Relaxed crystal structures

YBO3 (Cmcm), relaxed in r2SCAN+rVV10:
{"group": "Cmcm", "cell": {"a": 11.31, "b": 6.521, "c": 8.814}, "sites": [["Y", "4a", 0, 0, 0], ["Y", "8e", 0.3298, 0, 0], ["B", "4c", 0, 0.4236, 0.25], ["B", "8g", 0.1208, 0.7866, 0.25], ["O", "4c", 0, 0.8826, 0.25], ["O", "8f", 0, 0.315, 0.1064], ["O", "8g", 0.1088, 0.5565, 0.25], ["O", "16h", 0.1754, 0.1583, 0.6084]]}

YAsO4 (I41/amd), relaxed in r2SCAN+rVV10:
{"group": "I4_1/amd", "origin": 2, "cell": {"a": 7.042, "c": 6.293}, "sites": [["Y", "4a", 0, 0.75, 0.125], ["As", "4b", 0, 0.25, 0.375], ["O", "16h", 0, 0.0681, 0.2007]]}

Y(SeO3)F (P21/c), relaxed in r2SCAN+rVV10:
{"group": "P2_1/c", "cell": {"a": 6.57, "b": 6.858, "c": 7.149, "beta": 99.41}, "sites": [["Y", "4e", 0.14, 0.1395, 0.3231], ["Se", "4e", 0.3552, 0.6161, 0.2905], ["O", "4e", 0.1768, 0.0349, 0.6489], ["O", "4e", 0.1789, 0.6973, 0.7829], ["O", "4e", 0.4886, 0.186, 0.3624], ["F", "4e", 0.168, 0.112, 0.0222]]}

YNbO4 (C2/c), relaxed in r2SCAN+rVV10:
{"group": "C2/c", "cell": {"a": 7.056, "b": 10.939, "c": 5.08, "beta": 131.68}, "sites": [["Y", "4e", 0, 0.1287, 0.25], ["Nb", "4e", 0, 0.6074, 0.25], ["O", "8f", 0.1606, 0.289, 0.6625], ["O", "8f", 0.2463, 0.468, 0.2037]]}

YVO4 (I41/a), relaxed in r2SCAN+rVV10:
{"group": "I4_1/a", "origin": 2, "cell": {"a": 5.017, "c": 11.165}, "sites": [["Y", "4a", 0, 0.25, 0.125], ["V", "4b", 0, 0.25, 0.625], ["O", "16f", 0.1454, 0.0034, 0.2942]]}

Pb2Y2O7 (Fd-3m), relaxed in r2SCAN+rVV10:
{"group": "Fd-3m", "origin": 2, "cell": {"a": 10.644}, "sites": [["Pb", "16c", 0, 0, 0], ["Y", "16d", 0.5, 0.5, 0.5], ["O", "8b", 0.375, 0.375, 0.375], ["O", "48f", 0.3481, 0.125, 0.125]]}
